Relaxed structures from a DFT study of interstitial H near the interface of amorphous HfO2 on monolayer WS2

They can include metastable forms and reference structures, such as a clean host or a free molecule. Learned potentials proposed many of the starting structures, and made any amorphous part.

A periodic cell (H9Hf46O96S32W16, charge -1), relaxed in r2SCAN+rVV10:
199
Lattice="12.6808 0 0 0 10.9819 0 0 0 19.6542" pbc="T T T"
S 1.353 1.287 1.54
S 4.501 1.29 1.537
S 7.678 1.288 1.502
S 10.879 1.289 1.536
S 6.086 4.033 1.514
S 9.29 4.022 1.506
S 12.47 4.026 1.526
S 1.37 6.777 1.522
S 7.679 6.779 1.497
S 10.88 6.771 1.488
S 2.935 9.527 1.523
S 6.09 9.53 1.539
S 9.288 9.543 1.518
S 12.474 9.529 1.492
S 2.927 4.032 1.564
S 4.491 6.787 1.553
W 2.929 0.369 3.109
W 6.099 0.377 3.091
W 9.267 0.385 3.074
W 12.452 0.356 3.098
W 1.351 3.111 3.121
W 4.521 3.118 3.107
W 7.688 3.123 3.061
W 10.871 3.129 3.089
W 2.932 5.864 3.123
W 6.106 5.867 3.078
W 9.274 5.867 3.051
W 12.462 5.865 3.079
W 1.353 8.602 3.078
W 4.516 8.614 3.108
W 7.685 8.605 3.069
W 10.887 8.606 3.05
S 7.684 1.303 4.64
S 10.843 1.289 4.646
S 6.123 4.041 4.643
S 9.269 4.048 4.629
S 7.701 6.781 4.626
S 10.851 6.777 4.609
S 9.287 9.502 4.595
S 12.452 9.499 4.634
S 1.333 1.268 4.668
S 4.521 1.285 4.67
S 2.947 4.032 4.688
S 12.443 4.053 4.659
S 1.345 6.784 4.669
S 4.538 6.779 4.664
S 2.927 9.514 4.667
S 6.118 9.525 4.661
H 9 10.117 6.69
H 11.228 7.452 7.021
O 2.468 2.053 7.247
H 9.004 3.43 7.169
O 11.899 10.672 7.295
O 12.051 2.591 7.359
H 6.274 5.457 7.438
O 12.111 7.527 7.403
O 9.14 10.798 7.358
Hf 10.718 1.205 7.554
O 1.574 4.779 7.628
O 6.683 6.332 7.564
O 3.621 6.649 7.621
O 5.313 3.904 7.79
O 4.293 9.811 7.835
O 8.924 2.836 7.935
O 1.896 9.791 7.996
Hf 3.083 0.536 8.343
O 5.151 1.117 8.274
Hf 3.579 4.758 8.272
Hf 1.032 2.87 8.371
O 11.007 4.99 8.374
Hf 12.645 9.299 8.449
O 7.545 8.998 8.482
Hf 0.092 5.838 8.589
Hf 6.575 2.619 8.667
Hf 3.249 8.232 8.663
Hf 5.961 10.231 8.865
O 1.291 7.521 9.081
O 7.483 0.705 9.252
O 1.033 1.13 9.329
Hf 7.184 7.067 9.276
O 9.098 6.451 9.436
O 10.686 8.875 9.43
Hf 9.078 10.085 9.416
O 10.453 0.744 9.453
O 2.977 3.229 9.589
O 7.45 4.438 9.57
Hf 9.585 4.417 9.639
O 5.278 8.104 9.591
O 0.616 4.286 9.954
O 3.663 5.608 10.143
O 3.162 0.196 10.343
O 0.445 9.707 10.399
O 5.93 2.573 10.53
O 12.157 6.57 10.452
O 11.118 3.22 10.601
O 3.044 8.307 10.801
O 5.786 10.595 10.796
O 8.419 8.569 10.852
O 8.55 2.687 11.007
Hf 10.191 7.379 10.958
O 6.492 6.261 11.108
Hf 1.162 0.54 11.23
Hf 0.877 7.924 11.214
Hf 10.301 1.595 11.336
Hf 4.6 6.976 11.337
O 8.858 10.963 11.32
Hf 7.084 1.105 11.441
Hf 2.871 4.059 11.439
O 10.235 5.364 11.405
Hf 6.815 4.202 11.567
Hf 12.178 4.711 11.667
Hf 4.028 10.21 11.89
O 1.483 5.538 11.979
O 1.766 2.347 12.104
O 11.623 8.28 12.148
O 12.032 0.79 12.22
O 4.84 4.342 12.254
O 5.252 8.63 12.481
O 2.081 10.291 12.537
Hf 8.251 9.341 12.768
O 4.56 0.682 13.038
O 6.844 2.498 13.041
O 8.185 4.724 13.032
O 9.266 7.436 12.987
O 1.481 7.948 13.078
O 3.737 6.619 13.177
O 7.147 10.935 13.203
O 9.806 1.748 13.312
O 12.302 3.638 13.391
O 9.953 9.881 13.518
O 2.763 4.083 13.68
O 12.186 6.214 13.702
Hf 1.776 6.154 14.059
Hf 11.04 7.993 14.079
Hf 11.18 0.409 14.171
Hf 1.319 2.648 14.169
O 6.014 5.997 14.185
Hf 8.542 3.078 14.292
Hf 5.043 7.812 14.345
Hf 4.622 4.521 14.448
Hf 8.047 6.333 14.391
O 7.192 8.366 14.382
Hf 1.604 9.478 14.45
Hf 5.899 0.955 14.463
O 12.228 9.624 14.6
O 1.694 0.592 14.698
O 3.59 9.18 14.829
O 4.772 2.559 15.135
O 9.988 6.24 15.135
Hf 11.56 4.86 15.232
O 12.43 1.826 15.363
O 0.934 4.618 15.358
O 1.416 7.585 15.446
O 7.518 1.865 15.545
O 10.182 3.346 15.482
O 7.807 4.579 15.515
O 3.442 5.853 15.498
O 5.736 10.378 15.684
O 10.159 0.614 15.821
O 9.786 8.789 15.881
O 2.261 2.651 16.127
O 5.312 7.879 16.345
O 11.943 6.629 16.483
O 7.842 6.959 16.459
O 5.286 4.542 16.616
Hf 7.131 8.953 16.589
Hf 1.284 0.768 16.748
O 1.659 9.727 16.662
Hf 3.932 9.562 16.858
Hf 11.223 2.148 17.062
Hf 4.23 2.514 17.113
Hf 10.099 7.187 17.117
O 11.829 4.145 17.202
O 8.067 10.626 17.199
O 3.349 0.59 17.32
Hf 1.231 4.042 17.326
Hf 7.183 5.129 17.334
O 12.051 0.184 17.407
Hf 0.788 7.831 17.398
Hf 10.215 10.248 17.369
Hf 7.743 1.641 17.518
Hf 3.792 6.031 17.47
O 3.173 7.946 17.764
O 5.802 1.64 17.943
O 1.639 5.976 17.862
O 11.427 8.573 17.929
O 0.548 2.263 18.043
O 3.249 4.029 18.091
O 5.686 9.495 18.15
O 9.739 1.367 18.218
O 7.812 3.515 18.182
O 8.786 8.547 18.238
O 9.145 5.723 18.255
O 5.677 6.171 18.52
H 5.885 10.365 18.526
H 9.523 4.936 18.664
H 5.828 7.016 18.961
H 1.056 8.444 19.208
H 8.624 8.41 19.177

A periodic cell (H9Hf46O96S32W16, charge +1), relaxed in r2SCAN+rVV10:
199
Lattice="12.6808 0 0 0 10.9819 0 0 0 19.6542" pbc="T T T"
S 7.613 1.415 1.526
S 6.032 4.149 1.535
S 9.223 4.14 1.549
S 12.393 4.151 1.547
S 1.295 6.901 1.53
S 4.435 6.917 1.549
S 7.622 6.906 1.516
S 10.804 6.887 1.509
S 2.877 9.668 1.533
S 6.028 9.666 1.546
S 9.21 9.674 1.526
S 12.396 9.659 1.504
S 1.282 1.425 1.56
S 4.444 1.42 1.552
S 10.802 1.426 1.556
S 2.866 4.153 1.566
W 2.867 0.502 3.119
W 6.034 0.506 3.108
W 9.2 0.508 3.093
W 12.38 0.486 3.102
W 1.284 3.246 3.135
W 4.458 3.244 3.119
W 7.621 3.244 3.095
W 10.807 3.252 3.123
W 2.873 5.991 3.113
W 6.04 5.993 3.088
W 9.207 5.991 3.079
W 12.389 5.99 3.093
W 1.292 8.734 3.083
W 4.453 8.743 3.106
W 7.617 8.733 3.079
W 10.812 8.728 3.056
S 7.627 6.911 4.644
S 10.785 6.908 4.629
S 9.218 9.624 4.605
S 12.385 9.623 4.631
S 1.263 1.396 4.673
S 4.455 1.413 4.686
S 7.618 1.42 4.668
S 10.779 1.401 4.671
S 2.886 4.167 4.692
S 6.051 4.173 4.661
S 9.202 4.173 4.663
S 12.383 4.183 4.684
S 1.29 6.912 4.664
S 4.469 6.91 4.663
S 2.864 9.645 4.671
S 6.047 9.648 4.669
H 8.994 10.116 6.734
H 11.276 7.41 7.025
O 2.46 1.967 7.209
H 9.004 3.38 7.158
O 11.905 10.661 7.329
O 12.066 2.573 7.354
O 12.159 7.496 7.407
O 9.144 10.797 7.4
H 6.31 5.399 7.453
Hf 10.725 1.196 7.594
O 1.593 4.742 7.615
O 6.68 6.292 7.581
O 3.629 6.633 7.568
O 5.339 3.858 7.777
O 8.96 2.815 7.949
O 4.308 9.741 7.86
O 1.913 9.717 8
Hf 3.613 4.744 8.22
Hf 3.081 0.46 8.324
O 5.144 1.069 8.283
Hf 1.067 2.826 8.331
O 11.06 4.982 8.372
O 7.548 8.984 8.503
Hf 12.657 9.272 8.454
Hf 0.141 5.823 8.579
Hf 6.563 2.567 8.703
Hf 3.285 8.152 8.703
Hf 5.963 10.204 8.884
O 1.329 7.472 9.128
O 7.474 0.678 9.298
O 1.044 1.099 9.318
Hf 7.184 7.059 9.275
O 9.105 6.44 9.408
O 10.685 8.861 9.432
O 10.44 0.733 9.496
O 3.016 3.198 9.525
Hf 9.075 10.075 9.455
O 7.461 4.38 9.575
Hf 9.592 4.417 9.585
O 5.274 8.035 9.633
O 0.715 4.251 10
O 3.626 5.623 10.076
O 3.145 0.109 10.328
O 12.161 6.544 10.444
O 0.472 9.663 10.396
O 5.908 2.545 10.568
O 11.108 3.206 10.551
O 5.762 10.568 10.819
Hf 10.194 7.365 10.942
O 3.07 8.228 10.899
O 8.427 8.553 10.881
O 8.508 2.652 11.074
O 6.557 6.222 11.116
Hf 1.15 0.494 11.206
Hf 0.898 7.877 11.238
Hf 10.258 1.616 11.345
Hf 2.785 4.047 11.335
O 10.218 5.335 11.37
Hf 4.636 6.813 11.403
O 8.84 10.949 11.382
Hf 7.04 1.058 11.518
Hf 6.834 4.164 11.561
Hf 12.157 4.702 11.61
Hf 4.014 10.065 11.826
O 1.485 5.595 11.976
O 1.773 2.306 12.063
O 11.645 8.295 12.111
O 12.004 0.766 12.203
O 4.806 4.484 12.164
O 5.333 8.544 12.461
O 2.068 10.251 12.54
Hf 8.224 9.318 12.801
O 9.329 7.377 12.983
O 4.465 0.502 13.092
O 6.757 2.464 13.086
O 8.228 4.617 13.064
O 1.448 7.929 13.155
O 12.257 3.539 13.299
O 3.769 6.597 13.297
O 7.079 10.886 13.277
O 9.784 1.745 13.364
O 2.723 4.085 13.604
O 12.133 6.125 13.588
O 9.927 9.825 13.592
Hf 1.774 6.133 14.03
Hf 11.079 8.006 14.03
Hf 11.186 0.388 14.118
Hf 1.317 2.624 14.105
O 6.079 5.986 14.175
Hf 8.383 2.916 14.324
Hf 4.581 4.586 14.401
Hf 8.136 6.222 14.386
Hf 5.181 7.849 14.353
O 7.368 8.214 14.432
Hf 1.615 9.542 14.429
O 12.273 9.673 14.523
Hf 5.627 0.806 14.606
O 1.657 0.616 14.679
O 3.495 8.895 14.866
O 4.785 2.684 15.04
Hf 11.507 4.713 14.984
O 0.847 4.555 15.248
O 10.142 6.236 15.165
O 12.355 1.788 15.339
O 5.811 9.831 15.431
O 7.853 4.489 15.519
O 0.999 7.516 15.516
O 7.388 1.679 15.618
O 10.156 3.28 15.598
O 3.284 5.74 15.573
O 10.165 0.467 15.836
O 10.17 8.599 15.966
O 2.18 2.668 16.091
O 4.154 0.538 16.214
O 5.286 7.614 16.419
O 7.969 6.824 16.515
O 5.317 4.552 16.626
Hf 7.172 8.732 16.599
Hf 1.196 0.873 16.729
Hf 4.081 9.537 16.739
O 1.825 9.859 16.672
Hf 10.994 2.017 17.006
O 11.784 5.317 16.952
Hf 4.206 2.486 17.061
Hf 1.235 4.228 17.224
Hf 10.349 6.865 17.192
O 8.117 10.392 17.159
Hf 7.246 5.001 17.353
Hf 1.121 7.933 17.396
Hf 10.259 10.092 17.362
O 12.083 0.145 17.469
Hf 3.917 6.045 17.473
Hf 7.646 1.449 17.585
O 0.083 2.697 17.807
O 1.707 6.079 17.899
O 3.197 8.023 17.862
O 11.857 8.1 17.903
O 7.999 3.333 18.031
O 3.182 4.084 17.993
O 5.75 1.685 18.066
O 5.754 9.396 18.091
O 9.685 1.119 18.24
O 2.683 1.229 18.203
O 9.201 8.387 18.299
O 9.148 5.636 18.377
O 5.77 6.004 18.599
H 5.962 10.169 18.631
H 9.487 4.862 18.844
H 2.39 1.529 19.074
H 5.971 6.706 19.229
H 9.031 8.234 19.234

A periodic cell (H9Hf46O96S32W16, net moment 1 μB), relaxed in r2SCAN+rVV10:
199
Lattice="12.6808 0 0 0 10.9819 0 0 0 19.6542" pbc="T T T"
S 1.203 1.318 1.546
S 4.36 1.321 1.549
S 7.505 1.342 1.478
S 12.302 4.047 1.546
S 5.949 4.066 1.529
S 9.142 4.051 1.548
S 1.214 6.794 1.528
S 4.362 6.825 1.547
S 7.55 6.826 1.525
S 10.716 6.779 1.525
S 2.807 9.566 1.534
S 12.325 9.555 1.532
S 10.707 1.303 1.595
S 2.777 4.054 1.557
S 5.967 9.573 1.56
S 9.146 9.598 1.603
W 2.777 0.407 3.116
W 5.97 0.431 3.112
W 12.335 0.373 3.116
W 9.01 0.485 3.126
W 1.201 3.14 3.127
W 7.529 3.136 3.093
W 4.371 3.153 3.107
W 10.72 3.157 3.127
W 2.793 5.891 3.105
W 5.964 5.904 3.087
W 9.122 5.895 3.093
W 12.303 5.887 3.098
W 1.226 8.626 3.088
W 7.538 8.641 3.108
W 10.774 8.596 3.093
W 4.382 8.654 3.109
S 12.337 9.52 4.646
S 9.154 9.551 4.619
S 1.195 1.306 4.687
S 4.368 1.324 4.674
S 10.693 1.301 4.675
S 7.484 1.367 4.738
S 2.802 4.07 4.68
S 5.961 4.081 4.653
S 9.115 4.072 4.669
S 12.304 4.079 4.679
S 1.218 6.802 4.665
S 4.388 6.813 4.657
S 7.545 6.815 4.656
S 10.706 6.786 4.659
S 2.795 9.546 4.67
S 5.967 9.565 4.683
H 8.986 10.119 6.69
H 11.285 7.469 6.922
H 8.974 3.416 7.148
O 2.506 2.097 7.24
O 11.905 10.71 7.277
O 12.032 2.609 7.36
H 6.293 5.441 7.431
O 12.138 7.554 7.37
O 9.152 10.769 7.387
Hf 10.695 1.223 7.52
O 1.597 4.798 7.618
O 6.71 6.308 7.576
O 3.647 6.635 7.677
O 5.34 3.898 7.819
O 4.321 9.834 7.826
O 8.922 2.845 7.936
O 1.914 9.829 7.974
Hf 3.118 0.575 8.322
O 5.193 1.124 8.281
Hf 1.025 2.89 8.332
Hf 3.599 4.735 8.285
O 11.019 5.028 8.335
Hf 12.655 9.328 8.393
O 7.585 8.978 8.511
Hf 0.113 5.861 8.56
Hf 3.253 8.267 8.622
Hf 6.612 2.617 8.663
Hf 6.001 10.223 8.845
O 1.297 7.555 9.062
O 7.516 0.691 9.281
O 1.05 1.154 9.301
Hf 7.229 7.04 9.273
O 10.454 0.752 9.443
O 9.143 6.464 9.444
O 10.732 8.863 9.442
Hf 9.124 10.065 9.423
O 2.983 3.206 9.604
O 7.495 4.447 9.581
Hf 9.629 4.433 9.601
O 5.319 8.108 9.568
O 0.575 4.287 9.88
O 3.755 5.534 10.187
O 3.179 0.225 10.333
O 0.443 9.754 10.356
O 5.979 2.566 10.542
O 12.214 6.568 10.47
O 11.133 3.214 10.584
O 3.072 8.331 10.741
O 5.803 10.579 10.785
O 8.471 8.546 10.889
O 8.565 2.675 11.032
Hf 10.243 7.37 10.98
O 6.519 6.246 11.125
Hf 1.179 0.558 11.18
Hf 0.88 7.994 11.164
Hf 10.318 1.597 11.32
Hf 4.64 7.015 11.257
Hf 7.121 1.077 11.432
O 10.272 5.354 11.392
O 8.902 10.938 11.352
Hf 3.016 3.981 11.463
Hf 6.893 4.184 11.572
Hf 12.226 4.69 11.628
Hf 4.056 10.223 11.859
O 1.559 5.378 11.964
O 1.816 2.313 12.114
O 12.051 0.787 12.221
O 11.662 8.305 12.167
O 4.945 4.217 12.327
O 5.232 8.617 12.503
O 2.086 10.258 12.48
Hf 8.296 9.314 12.784
O 4.561 0.685 13.041
O 9.325 7.411 13.043
O 1.565 7.883 13
O 6.905 2.449 13.082
O 8.238 4.701 13.083
O 3.795 6.526 13.096
O 7.146 10.882 13.197
O 9.83 1.742 13.313
O 12.338 3.6 13.391
O 12.225 6.165 13.598
O 9.965 9.834 13.622
O 2.837 4.015 13.716
Hf 1.861 6.063 13.95
Hf 11.198 0.382 14.137
Hf 1.355 2.607 14.142
Hf 11.134 7.958 14.134
O 6.079 5.969 14.212
Hf 8.569 3.045 14.329
Hf 5.011 7.719 14.315
Hf 1.66 9.46 14.349
Hf 5.927 0.949 14.436
Hf 8.102 6.321 14.42
O 7.207 8.347 14.413
Hf 4.707 4.466 14.451
O 12.319 9.624 14.548
O 1.737 0.557 14.68
O 3.621 9.162 14.825
Hf 11.626 4.859 15.133
O 4.804 2.523 15.171
O 10.02 6.211 15.193
O 0.994 4.61 15.334
O 1.535 7.536 15.323
O 12.451 1.755 15.369
O 3.543 5.872 15.447
O 10.249 3.354 15.458
O 7.524 1.849 15.611
O 7.878 4.594 15.573
O 5.714 10.389 15.697
O 10.128 0.666 15.776
O 10.139 8.792 16.023
O 2.258 2.591 16.127
O 12.044 6.803 16.219
O 5.283 7.833 16.336
Hf 7.022 8.951 16.537
O 5.353 4.545 16.624
O 7.954 7.067 16.581
Hf 1.255 0.717 16.714
O 1.688 9.674 16.653
Hf 3.926 9.563 16.841
Hf 11.223 2.212 17.006
Hf 4.231 2.446 17.122
O 11.865 4.225 17.15
Hf 10.255 7.129 17.175
Hf 1.065 7.702 17.208
O 3.322 0.55 17.317
Hf 1.263 3.989 17.293
Hf 10.137 10.393 17.347
O 8.024 10.53 17.298
O 12.036 0.068 17.418
Hf 7.254 5.144 17.381
Hf 3.899 5.961 17.442
Hf 7.69 1.627 17.588
O 1.745 5.908 17.799
O 3.15 7.914 17.772
O 5.763 1.582 17.99
O 0.486 2.237 17.978
O 3.288 3.991 18.051
O 5.646 9.424 18.147
O 9.733 1.407 18.156
O 7.774 3.493 18.214
O 9.222 5.681 18.256
O 11.985 7.913 18.347
O 9.493 8.642 18.445
O 5.718 6.157 18.528
H 5.858 10.24 18.622
H 9.575 4.954 18.783
H 5.849 6.924 19.099
H 11.88 8.365 19.195
H 9.22 8.6 19.372

A periodic cell (H9Hf46O96S32W16, charge -1), relaxed in r2SCAN+rVV10:
199
Lattice="12.6808 0 0 0 10.9819 0 0 0 19.6542" pbc="T T T"
H 0.885 10.294 0.312
S 12.586 9.738 1.234
S 1.344 1.424 1.498
S 4.495 1.416 1.519
S 7.659 1.394 1.513
S 10.822 1.408 1.527
S 2.903 4.148 1.541
S 6.068 4.144 1.516
S 9.261 4.136 1.523
S 12.423 4.146 1.519
S 1.317 6.876 1.484
S 4.476 6.913 1.534
S 7.657 6.891 1.515
S 10.83 6.926 1.519
S 9.291 9.634 1.544
S 2.95 9.664 1.486
S 6.085 9.652 1.536
W 12.44 0.431 3.005
W 1.307 8.757 2.983
W 2.909 0.496 3.071
W 6.072 0.494 3.092
W 9.234 0.474 3.087
W 1.319 3.233 3.101
W 4.491 3.235 3.094
W 7.659 3.232 3.072
W 10.845 3.237 3.094
W 2.903 5.987 3.081
W 6.07 5.98 3.078
W 9.239 5.969 3.077
W 12.406 5.986 3.07
W 4.497 8.736 3.091
W 7.652 8.719 3.084
W 10.838 8.714 3.149
S 1.288 1.367 4.616
S 7.655 1.411 4.65
S 10.835 1.376 4.635
S 9.241 4.141 4.646
S 6.082 4.155 4.642
S 12.421 4.167 4.65
S 1.316 6.927 4.609
S 4.489 6.899 4.644
S 7.656 6.887 4.637
S 10.815 6.862 4.646
S 2.873 9.633 4.614
S 9.232 9.613 4.631
S 12.461 9.625 4.601
S 4.48 1.402 4.656
S 2.909 4.161 4.661
S 6.076 9.642 4.664
H 8.959 10.126 6.69
H 11.312 7.429 6.905
H 8.974 3.406 7.166
O 2.472 2.04 7.253
O 11.875 10.661 7.305
O 12.031 2.582 7.376
H 6.27 5.426 7.436
O 12.142 7.51 7.395
O 9.119 10.779 7.384
Hf 10.694 1.197 7.536
O 1.575 4.76 7.64
O 6.675 6.298 7.585
O 3.626 6.617 7.655
O 5.311 3.871 7.808
O 4.292 9.785 7.846
O 8.908 2.823 7.943
O 1.892 9.771 8.003
Hf 3.082 0.518 8.338
O 5.152 1.09 8.284
Hf 3.578 4.724 8.284
Hf 1.022 2.85 8.362
O 11.001 4.981 8.38
Hf 12.637 9.284 8.429
O 7.544 8.965 8.506
Hf 0.091 5.819 8.59
Hf 6.574 2.59 8.676
Hf 3.242 8.212 8.666
Hf 5.961 10.203 8.87
O 1.289 7.499 9.101
O 7.478 0.674 9.275
O 1.028 1.11 9.323
Hf 7.182 7.032 9.288
O 10.433 0.731 9.449
O 9.095 6.425 9.449
O 10.688 8.842 9.442
Hf 9.083 10.054 9.422
O 2.973 3.193 9.604
O 7.449 4.41 9.587
Hf 9.585 4.394 9.634
O 5.278 8.076 9.607
O 0.592 4.255 9.941
O 3.682 5.556 10.173
O 3.155 0.177 10.345
O 0.43 9.695 10.388
O 5.932 2.538 10.544
O 12.166 6.54 10.471
O 11.107 3.19 10.605
O 3.045 8.287 10.803
O 5.775 10.564 10.806
O 8.422 8.531 10.877
O 8.542 2.654 11.029
Hf 10.193 7.347 10.966
O 6.488 6.225 11.13
Hf 1.154 0.518 11.215
Hf 0.865 7.925 11.207
Hf 10.294 1.563 11.335
Hf 4.602 6.956 11.334
O 8.86 10.923 11.337
Hf 7.088 1.065 11.448
O 10.234 5.333 11.409
Hf 2.912 4 11.455
Hf 6.826 4.162 11.58
Hf 12.179 4.672 11.66
Hf 4.021 10.175 11.88
O 1.498 5.449 11.991
O 1.776 2.302 12.116
O 12.027 0.759 12.22
O 11.621 8.258 12.158
O 4.861 4.27 12.293
O 5.233 8.597 12.513
O 2.061 10.242 12.521
Hf 8.245 9.292 12.787
O 9.268 7.39 13.018
O 4.527 0.617 13.08
O 6.842 2.438 13.063
O 8.184 4.68 13.059
O 1.5 7.888 13.068
O 3.748 6.558 13.179
O 7.126 10.878 13.209
O 9.794 1.698 13.319
O 12.297 3.582 13.394
O 9.94 9.83 13.548
O 2.773 4.03 13.701
O 12.184 6.155 13.683
Hf 1.782 6.077 14.022
Hf 11.047 7.942 14.092
Hf 11.167 0.365 14.164
Hf 1.322 2.598 14.168
O 6.018 5.959 14.217
Hf 8.527 3.02 14.308
Hf 8.052 6.288 14.423
Hf 5.029 7.759 14.366
O 7.186 8.318 14.427
Hf 1.601 9.454 14.415
Hf 5.89 0.889 14.478
Hf 4.632 4.477 14.468
O 12.243 9.591 14.578
O 1.712 0.547 14.696
O 3.553 9.097 14.868
O 4.782 2.51 15.151
Hf 11.559 4.782 15.203
O 9.994 6.173 15.164
O 12.436 1.763 15.372
O 0.937 4.565 15.351
O 1.36 7.535 15.412
O 10.179 3.272 15.486
O 7.809 4.532 15.537
O 3.43 5.825 15.507
O 7.518 1.793 15.565
O 5.704 10.29 15.689
O 10.175 0.54 15.835
O 9.923 8.709 15.903
O 2.263 2.601 16.133
O 11.984 6.548 16.448
O 5.242 7.793 16.395
O 7.854 6.931 16.505
O 5.29 4.509 16.616
Hf 7.08 8.888 16.631
Hf 1.281 0.726 16.748
O 1.641 9.676 16.671
Hf 3.896 9.515 16.879
Hf 11.217 2.094 17.066
Hf 4.234 2.471 17.119
Hf 10.169 7.115 17.146
O 11.825 4.09 17.185
O 8.073 10.527 17.18
O 3.344 0.538 17.316
Hf 1.227 3.991 17.322
Hf 0.828 7.733 17.283
O 12.066 0.13 17.433
Hf 7.205 5.07 17.361
Hf 10.252 10.185 17.385
Hf 7.74 1.556 17.537
Hf 3.809 5.996 17.479
O 3.064 7.919 17.827
O 5.794 1.574 17.935
O 1.632 5.928 17.872
O 0.544 2.219 18.036
O 11.604 8.473 17.952
O 3.252 4.005 18.072
O 9.74 1.276 18.212
O 7.827 3.435 18.168
O 9.168 5.655 18.248
O 5.649 9.434 18.169
O 8.949 8.514 18.28
O 5.677 6.075 18.537
H 5.841 10.282 18.595
H 9.538 4.899 18.719
H 5.836 6.798 19.156
H 8.848 8.413 19.234
